Relaxed structures: Fm-3m NaBr(100) on R-3m Sr2NI(0001)

5 cells of NaBr(100) on 6 of Sr2NI(0001), with [011] along [11-20]; the film is strained by −0.1% and −3.9% in the plane and +0.9% along its normal. The learned potential PET-MAD placed the film on the substrate, for up to three pairs of terminations. DFT then relaxed up to 6 Å on each side of the interface, with the rest of the substrate held and the rest of the film rigid, and the same atoms of each slab alone.

The interface (35 Br, 18 I, 18 N, 35 Na and 36 Sr atoms), relaxed in r2SCAN+rVV10:
142
Lattice="-2.0014 3.4665 0 -18.0123 -10.3994 0 0 0 57.6" pbc="T T F"
I -14.044 -5.794 6.973
I -8.04 -2.328 6.973
I -2.035 1.138 6.973
Sr -12.067 -6.967 9.331
Sr -6.063 -3.501 9.331
Sr -0.059 -0.034 9.331
Sr -15.967 -6.909 9.402
Sr -9.963 -3.442 9.402
Sr -3.959 0.024 9.402
N -17.995 -8.078 10.671
N -14.03 -8.097 10.715
N -11.991 -4.611 10.671
N -8.026 -4.63 10.715
N -2.022 -1.164 10.715
N -5.987 -1.145 10.671
Sr -18.026 -5.787 11.986
Sr -13.996 -5.77 12.012
Sr -12.022 -2.32 11.986
Sr -7.992 -2.304 12.012
Sr -6.018 1.146 11.986
Sr -1.988 1.163 12.012
I -16.011 -6.933 14.526
I -12.008 -6.933 14.526
I -10.007 -3.466 14.526
I -6.004 -3.466 14.526
I -4.003 0 14.526
I 0 0 14.526
Sr -18.012 -8.088 17.067
Sr -14.01 -8.088 17.067
Sr -12.008 -4.622 17.067
Sr -8.005 -4.622 17.067
Sr -6.004 -1.156 17.067
Sr -2.001 -1.155 17.067
N -16.011 -9.244 18.382
N -14.01 -5.777 18.382
N -10.007 -5.777 18.382
N -8.005 -2.311 18.382
N -4.003 -2.311 18.382
N -2.001 1.155 18.382
Sr -16.011 -6.933 19.696
Sr -12.008 -6.933 19.696
Sr -10.007 -3.466 19.696
Sr -6.004 -3.466 19.696
Sr -4.003 0 19.696
Sr 0 0 19.696
I -18.012 -8.088 22.237
I -14.01 -8.088 22.237
I -12.008 -4.622 22.237
I -8.005 -4.622 22.237
I -6.004 -1.156 22.237
I -2.001 -1.155 22.237
Sr -15.999 -9.234 24.726
Sr -3.994 -2.302 24.722
Sr -2.009 1.155 24.721
Sr -13.989 -5.76 24.77
Sr -8.046 -2.329 24.775
Sr -10.006 -5.772 24.854
N -17.998 -10.387 26.016
N -16.036 -6.942 26.024
N -5.991 -3.454 26.016
N -4.006 0.003 26.026
N -11.992 -6.918 26.105
N -10.037 -3.477 26.166
Sr -18.048 -8.105 27.308
Sr -13.999 -8.075 27.344
Sr -6.014 -1.157 27.273
Sr -1.956 -1.124 27.356
Sr -12.056 -4.644 27.492
Sr -7.966 -4.591 27.487
I -14.226 -5.891 29.721
I -7.786 -2.17 29.723
I -1.991 1.169 29.695
Br -9.939 -5.698 31.353
Na -12.682 -4.971 32.46
Na -9.152 -2.932 32.501
Br -17.031 -9.791 32.734
Br -2.76 -1.552 32.777
Na -16.225 -7.016 32.922
Na -1.889 1.263 32.861
Br -13.429 -7.714 32.986
Br -6.361 -3.633 32.967
Na -5.559 -0.858 32.956
Br -9.18 -2.941 35.649
Na -17.084 -9.815 35.726
Br -12.617 -4.926 35.66
Na -2.699 -1.51 35.743
Na -13.467 -7.726 35.815
Br -16.282 -7.041 35.842
Na -6.325 -3.604 35.805
Br -1.885 1.271 35.779
Na -9.901 -5.668 35.908
Br -5.511 -0.823 35.855
Br -17.099 -9.824 38.761
Br -13.497 -7.745 38.761
Na -16.299 -7.051 38.761
Br -9.894 -5.665 38.761
Na -12.696 -4.971 38.761
Br -6.292 -3.585 38.761
Na -9.094 -2.891 38.761
Br -2.689 -1.505 38.761
Na -5.491 -0.812 38.761
Na -1.889 1.268 38.761
Na -17.099 -9.824 41.734
Na -13.497 -7.745 41.734
Br -16.299 -7.051 41.734
Na -9.894 -5.665 41.734
Br -12.696 -4.971 41.734
Na -6.292 -3.585 41.734
Br -9.094 -2.891 41.734
Na -2.689 -1.505 41.734
Br -5.491 -0.812 41.734
Br -1.889 1.268 41.734
Br -17.099 -9.824 44.707
Br -13.497 -7.745 44.707
Na -16.299 -7.051 44.707
Br -9.894 -5.665 44.707
Na -12.696 -4.971 44.707
Br -6.292 -3.585 44.707
Na -9.094 -2.891 44.707
Br -2.689 -1.505 44.707
Na -5.491 -0.812 44.707
Na -1.889 1.268 44.707
Na -17.088 -9.822 47.698
Na -13.486 -7.742 47.698
Br -16.294 -7.053 47.66
Na -9.883 -5.662 47.698
Br -12.692 -4.973 47.66
Na -6.281 -3.582 47.698
Br -9.089 -2.894 47.66
Na -2.679 -1.502 47.698
Br -5.487 -0.814 47.66
Br -1.884 1.266 47.66
Na -16.291 -7.053 50.576
Na -12.689 -4.973 50.576
Na -9.086 -2.893 50.576
Na -5.484 -0.813 50.576
Na -1.882 1.267 50.576
Br -17.093 -9.828 50.72
Br -13.49 -7.749 50.72
Br -9.888 -5.669 50.72
Br -6.285 -3.589 50.72
Br -2.683 -1.509 50.72

The strained slab of Fm-3m NaBr(100) alone (35 Br and 35 Na atoms), relaxed in r2SCAN+rVV10:
70
Lattice="-2.0014 3.4665 0 -18.0123 -10.3994 0 0 0 32" pbc="T T F"
Br -17.096 -9.811 7.018
Br -13.495 -7.731 7.018
Br -9.893 -5.65 7.019
Br -6.29 -3.57 7.019
Br -2.686 -1.491 7.02
Na -16.297 -7.035 7.163
Na -12.693 -4.954 7.164
Na -9.092 -2.875 7.164
Na -5.488 -0.794 7.163
Na -1.887 1.284 7.163
Na -17.099 -9.809 10.026
Na -13.497 -7.729 10.025
Na -9.895 -5.65 10.027
Na -6.293 -3.569 10.026
Na -2.689 -1.489 10.03
Br -16.3 -7.039 10.072
Br -12.699 -4.957 10.072
Br -9.095 -2.879 10.073
Br -5.493 -0.796 10.072
Br -1.89 1.282 10.072
Br -17.105 -9.807 13.023
Br -13.502 -7.727 13.023
Na -16.304 -7.033 13.023
Br -9.9 -5.647 13.023
Na -12.702 -4.953 13.023
Br -6.298 -3.567 13.023
Na -9.1 -2.874 13.023
Br -2.695 -1.487 13.023
Na -5.497 -0.794 13.023
Na -1.895 1.286 13.023
Na -17.105 -9.807 15.996
Na -13.502 -7.727 15.996
Br -16.304 -7.033 15.996
Na -9.9 -5.647 15.996
Br -12.702 -4.953 15.996
Na -6.298 -3.567 15.996
Br -9.1 -2.874 15.996
Na -2.695 -1.487 15.996
Br -5.497 -0.794 15.996
Br -1.895 1.286 15.996
Br -17.105 -9.807 18.969
Br -13.502 -7.727 18.969
Na -16.304 -7.033 18.969
Br -9.9 -5.647 18.969
Na -12.702 -4.953 18.969
Br -6.298 -3.567 18.969
Na -9.1 -2.874 18.969
Br -2.695 -1.487 18.969
Na -5.497 -0.794 18.969
Na -1.895 1.286 18.969
Br -16.3 -7.036 21.922
Br -12.697 -4.956 21.922
Br -9.095 -2.876 21.922
Br -5.492 -0.796 21.922
Br -1.89 1.284 21.922
Na -17.094 -9.804 21.96
Na -13.492 -7.724 21.96
Na -9.889 -5.644 21.96
Na -6.287 -3.565 21.96
Na -2.684 -1.485 21.96
Na -16.297 -7.035 24.838
Na -12.695 -4.955 24.838
Na -9.092 -2.875 24.838
Na -5.49 -0.795 24.838
Na -1.887 1.284 24.838
Br -17.099 -9.811 24.982
Br -13.496 -7.731 24.982
Br -9.894 -5.651 24.982
Br -6.291 -3.571 24.982
Br -2.689 -1.491 24.982
